Relaxed structures: I4/mcm Ta2Ni(211) on Cm AlGa3N4(010) [wurtzite (11-20)]

3 cells of Ta2Ni(211) on 2 of AlGa3N4(010), with [1-31] along [101]; the film is strained by +2.8% and −4.9% in the plane and +0.8% along its normal. The learned potential PET-MAD placed the film on the substrate, for up to three pairs of terminations. DFT then relaxed up to 6 Å on each side of the interface, with the rest of the substrate held and the rest of the film rigid, and the same atoms of each slab alone.

The interface (24 Al, 72 Ga, 96 N, 30 Ni and 60 Ta atoms), relaxed in r2SCAN+rVV10:
282
Lattice="0.0009 10.2742 0 -10.9508 0 0 0 0 43.2" pbc="T T F"
N -10.074 0.645 6.796
N -4.598 0.645 6.796
N -10.047 5.853 6.838
N -4.572 5.853 6.838
N -8.195 3.216 6.904
N -2.72 3.216 6.904
N -8.239 8.364 6.852
N -2.763 8.364 6.852
Ga -8.413 5.029 7.046
Ga -2.938 5.029 7.046
Ga -8.393 10.172 7.049
Ga -2.918 10.172 7.049
Ga -9.868 2.449 7.061
Ga -4.393 2.449 7.061
Al -9.858 7.612 7.08
Al -4.383 7.612 7.08
Ga -5.501 0.002 8.365
Ga -0.025 0.002 8.365
N -7.305 0.691 8.405
N -1.829 0.691 8.405
Al -7.286 2.589 8.397
Al -1.81 2.589 8.397
N -5.515 3.203 8.415
N -0.04 3.203 8.415
Ga -5.489 5.155 8.365
Ga -0.014 5.155 8.365
N -7.301 5.781 8.407
N -1.826 5.781 8.407
Ga -7.281 7.72 8.376
Ga -1.806 7.72 8.376
N -10.914 8.324 8.43
N -5.439 8.324 8.43
Ga -8.213 0.014 10.022
Ga -2.738 0.014 10.022
N -10.051 0.633 9.985
N -4.576 0.633 9.985
Ga -10.031 2.582 10.023
Ga -4.556 2.582 10.023
N -8.167 3.173 10.004
N -2.692 3.173 10.004
Ga -8.22 5.136 10.016
Ga -2.744 5.136 10.016
N -10.042 5.814 9.99
N -4.567 5.814 9.99
Al -10.029 7.716 10.022
Al -4.553 7.716 10.022
N -8.237 8.336 9.998
N -2.762 8.336 9.998
N -7.292 0.689 11.579
N -1.817 0.689 11.579
Al -7.297 2.587 11.579
Al -1.822 2.587 11.579
N -5.51 3.205 11.579
N -0.035 3.205 11.579
Ga -10.941 5.158 11.579
Ga -5.465 5.158 11.579
N -7.299 5.774 11.579
N -1.823 5.774 11.579
Ga -7.298 7.718 11.579
Ga -1.823 7.718 11.579
N -10.909 8.312 11.579
N -5.434 8.312 11.579
Ga -5.475 10.273 11.579
Ga 0.001 10.273 11.579
Ga -8.204 0.021 13.16
Ga -2.728 0.021 13.16
N -10.037 0.637 13.16
N -4.562 0.637 13.16
Ga -10.037 2.581 13.16
Ga -4.561 2.581 13.16
N -8.172 3.175 13.16
N -2.697 3.175 13.16
Ga -8.213 5.136 13.16
Ga -2.737 5.136 13.16
N -10.03 5.827 13.16
N -4.554 5.827 13.16
Al -10.035 7.724 13.16
Al -4.559 7.724 13.16
N -8.247 8.342 13.16
N -2.772 8.342 13.16
N -7.292 0.689 14.74
N -1.817 0.689 14.74
Al -7.297 2.587 14.74
Al -1.822 2.587 14.74
N -5.51 3.205 14.74
N -0.035 3.205 14.74
Ga -10.941 5.158 14.74
Ga -5.465 5.158 14.74
N -7.299 5.774 14.74
N -1.823 5.774 14.74
Ga -7.298 7.718 14.74
Ga -1.823 7.718 14.74
N -10.909 8.312 14.74
N -5.434 8.312 14.74
Ga -5.475 10.273 14.74
Ga 0.001 10.273 14.74
Ga -8.204 0.021 16.321
Ga -2.728 0.021 16.321
N -10.037 0.637 16.321
N -4.562 0.637 16.321
Ga -10.037 2.581 16.321
Ga -4.561 2.581 16.321
N -8.172 3.175 16.321
N -2.697 3.175 16.321
Ga -8.213 5.136 16.321
Ga -2.737 5.136 16.321
N -10.03 5.827 16.321
N -4.554 5.827 16.321
Al -10.035 7.724 16.321
Al -4.559 7.724 16.321
N -8.247 8.342 16.321
N -2.772 8.342 16.321
N -7.292 0.689 17.902
N -1.817 0.689 17.902
Al -7.297 2.587 17.902
Al -1.822 2.587 17.902
N -5.51 3.205 17.902
N -0.035 3.205 17.902
Ga -10.941 5.158 17.902
Ga -5.465 5.158 17.902
N -7.299 5.774 17.902
N -1.823 5.774 17.902
Ga -7.298 7.718 17.902
Ga -1.823 7.718 17.902
N -10.909 8.312 17.902
N -5.434 8.312 17.902
Ga -5.475 10.273 17.902
Ga 0.001 10.273 17.902
Ga -8.214 0.016 19.472
Ga -2.727 0.028 19.489
N -10.046 0.634 19.482
N -4.555 0.645 19.484
Ga -10.03 2.577 19.472
Ga -4.562 2.588 19.481
N -8.173 3.178 19.476
N -2.7 3.182 19.456
Ga -8.21 5.136 19.491
Ga -2.734 5.139 19.485
N -10.027 5.815 19.489
N -4.555 5.821 19.494
Al -10.035 7.714 19.473
Al -4.572 7.723 19.476
N -8.254 8.339 19.488
N -2.785 8.354 19.453
N -7.287 0.689 21.03
Al -1.801 2.598 21.012
Ga -1.824 7.735 21.007
N -10.922 8.304 21.035
N -5.49 8.325 21.025
Ga -5.485 0.004 21.051
N -1.812 0.697 21.097
Al -7.3 2.594 21.059
N -5.517 3.207 21.058
N -0.012 3.195 21.052
Ga -10.918 5.142 21.086
Ga -5.48 5.151 21.075
N -7.305 5.782 21.08
N -1.793 5.798 21.058
Ga -7.336 7.713 21.088
Ga -10.947 10.256 21.075
N -2.751 3.264 22.479
N -2.853 8.376 22.507
N -9.975 0.6 22.603
N -4.587 0.646 22.645
Ga -9.994 2.539 22.628
Ga -4.562 2.584 22.631
N -8.17 3.231 22.619
Ga -2.726 5.192 22.619
N -4.536 5.858 22.63
Al -10.106 7.7 22.637
Al -4.648 7.759 22.599
Ga -8.125 10.268 22.619
Ga -2.758 0.071 22.671
Ga -8.194 5.163 22.69
N -10.03 5.811 22.688
N -8.306 8.312 22.701
N -7.24 0.854 24.091
Al -1.928 2.868 24.066
N -0.087 3.15 24.108
Ga -2.101 7.642 24.12
N -0.183 8.334 24.099
N -5.632 8.381 24.138
Al -7.25 2.744 24.202
N -5.428 3.229 24.216
Ga -5.406 0.037 24.281
Ga -10.863 5.146 24.345
Ga -5.164 5.2 24.336
N -7.2 5.708 24.268
N -2.355 1.065 24.414
N -1.837 5.629 24.351
Ga -7.507 7.69 24.395
Ga -10.316 10.116 24.373
Ni -1.543 9.762 24.913
Ni -4.319 7.439 25.122
Ni -8.766 1.222 25.305
Ni -2.912 4.266 25.814
Ni -10.273 7.743 25.773
Ta -10.682 2.512 26.004
Ni -6.64 0.87 26.055
Ta -5.134 3.095 26.267
Ta -7.061 5.349 26.254
Ta -2.54 1.56 26.357
Ta -1.557 6.35 26.442
Ta -6.094 8.63 26.628
Ta -3.143 8.746 26.637
Ta -9.856 5.31 26.837
Ta -8.683 9.632 26.792
Ni -4.624 0.475 27.097
Ta -8.009 2.891 27.129
Ta -4.394 6.08 27.128
Ni -8.331 7.246 27.185
Ta -0.515 9.908 27.18
Ni -1.096 3.95 27.27
Ni -6.392 6.72 28.45
Ni -10.066 3.336 28.502
Ni -2.697 10.201 28.517
Ta -10.385 7.739 28.639
Ta -6.657 0.854 28.664
Ta -3.068 4.243 28.702
Ta -5.948 4.092 28.952
Ta -2.316 7.53 29.03
Ta -9.59 0.73 29.067
Ta -1.186 1.97 29.054
Ta -4.827 8.777 29.125
Ta -8.437 5.382 29.171
Ta -4.111 1.779 29.445
Ta -0.483 5.257 29.48
Ta -7.763 8.636 29.462
Ni -8.094 2.788 29.69
Ni -4.462 6.192 29.697
Ni -0.789 9.653 29.709
Ni -6.169 2.252 30.902
Ni -2.518 5.677 30.902
Ni -9.819 9.102 30.902
Ta -10.137 3.237 31.122
Ta -6.487 6.662 31.122
Ta -2.836 10.087 31.122
Ta -2.132 3.111 31.456
Ta -9.432 6.536 31.456
Ta -5.782 9.961 31.456
Ta -8.276 0.888 31.555
Ta -4.625 4.313 31.555
Ta -0.975 7.738 31.555
Ta -0.243 0.757 31.849
Ta -7.543 4.182 31.849
Ta -3.893 7.607 31.849
Ni -4.222 1.754 32.101
Ni -0.572 5.179 32.101
Ni -7.872 8.603 32.101
Ni -2.282 1.204 33.286
Ni -9.582 4.629 33.286
Ni -5.932 8.054 33.286
Ta -6.268 2.167 33.511
Ta -2.618 5.592 33.511
Ta -9.918 9.016 33.511
Ta -9.192 2.057 33.853
Ta -0.746 3.277 33.92
Ta -5.541 5.482 33.853
Ta -8.046 6.702 33.92
Ta -1.891 8.906 33.853
Ta -4.396 10.127 33.92
Ta -3.687 3.124 34.348
Ta -0.036 6.548 34.348
Ta -7.336 9.973 34.348
Ni -0.321 0.686 34.464
Ni -7.622 4.111 34.464
Ni -3.971 7.535 34.464
Ni -9.368 0.098 35.787
Ta -2.361 1.174 35.829
Ni -5.718 3.523 35.787
Ta -9.661 4.599 35.829
Ni -2.067 6.948 35.787
Ta -6.01 8.024 35.829
Ta -5.258 1.017 36.131
Ta -1.607 4.442 36.131
Ta -8.908 7.867 36.131
Ta -7.846 2.145 36.187
Ta -4.196 5.569 36.187
Ta -0.545 8.994 36.187
Ta -10.745 2.133 36.47
Ta -7.094 5.557 36.47
Ta -3.444 8.982 36.47

The strained slab of I4/mcm Ta2Ni(211) alone (30 Ni and 60 Ta atoms), relaxed in r2SCAN+rVV10:
90
Lattice="0.0009 10.2742 0 -10.9508 0 0 0 0 25.6" pbc="T T F"
Ni -8.684 1.514 7.035
Ni -5.034 4.94 7.035
Ni -1.383 8.365 7.035
Ni -6.689 0.863 8.059
Ni -3.038 4.287 8.059
Ni -10.338 7.712 8.059
Ta -10.651 1.861 8.484
Ta -7.001 5.286 8.485
Ta -3.35 8.711 8.484
Ta -2.609 1.79 8.714
Ta -5.148 3.003 8.697
Ta -9.91 5.215 8.714
Ta -1.497 6.427 8.697
Ta -6.259 8.64 8.714
Ta -8.798 9.852 8.697
Ni -4.704 0.436 9.139
Ta -8.052 2.814 9.074
Ni -1.054 3.86 9.139
Ta -4.401 6.239 9.074
Ni -8.354 7.285 9.139
Ta -0.751 9.664 9.074
Ni -10.101 3.288 10.49
Ni -6.45 6.713 10.49
Ni -2.8 10.137 10.49
Ta -6.717 0.85 10.685
Ta -3.066 4.275 10.685
Ta -10.366 7.7 10.684
Ta -9.659 0.704 11.049
Ta -6.008 4.128 11.049
Ta -2.357 7.553 11.049
Ta -1.242 1.912 11.127
Ta -8.543 5.337 11.127
Ta -4.892 8.762 11.127
Ta -4.163 1.785 11.468
Ta -0.513 5.209 11.468
Ta -7.813 8.634 11.468
Ni -8.144 2.76 11.691
Ni -4.494 6.185 11.691
Ni -0.843 9.61 11.691
Ni -6.214 2.225 12.909
Ni -2.563 5.649 12.909
Ni -9.864 9.074 12.909
Ta -10.182 3.209 13.129
Ta -6.532 6.634 13.129
Ta -2.881 10.059 13.129
Ta -2.177 3.083 13.463
Ta -9.477 6.508 13.463
Ta -5.827 9.933 13.463
Ta -8.321 0.861 13.562
Ta -4.67 4.286 13.562
Ta -1.02 7.71 13.562
Ta -0.288 0.73 13.855
Ta -7.588 4.154 13.855
Ta -3.938 7.579 13.855
Ni -4.267 1.726 14.108
Ni -0.617 5.151 14.108
Ni -7.917 8.576 14.108
Ni -2.327 1.177 15.292
Ni -9.627 4.601 15.292
Ni -5.977 8.026 15.292
Ta -6.313 2.139 15.518
Ta -2.663 5.564 15.518
Ta -9.963 8.989 15.518
Ta -9.237 2.029 15.859
Ta -0.791 3.25 15.926
Ta -5.586 5.454 15.859
Ta -8.091 6.674 15.926
Ta -1.936 8.879 15.859
Ta -4.441 10.099 15.926
Ta -3.732 3.096 16.354
Ta -0.081 6.521 16.354
Ta -7.381 9.945 16.354
Ni -0.366 0.658 16.47
Ni -7.667 4.083 16.47
Ni -4.016 7.508 16.47
Ni -9.414 0.07 17.793
Ta -2.406 1.146 17.835
Ni -5.763 3.495 17.793
Ta -9.706 4.571 17.835
Ni -2.112 6.92 17.793
Ta -6.055 7.996 17.835
Ta -5.303 0.989 18.137
Ta -1.652 4.414 18.137
Ta -8.953 7.839 18.137
Ta -7.891 2.117 18.193
Ta -4.24 5.542 18.193
Ta -0.59 8.966 18.193
Ta -10.79 2.105 18.477
Ta -7.139 5.53 18.477
Ta -3.489 8.954 18.477
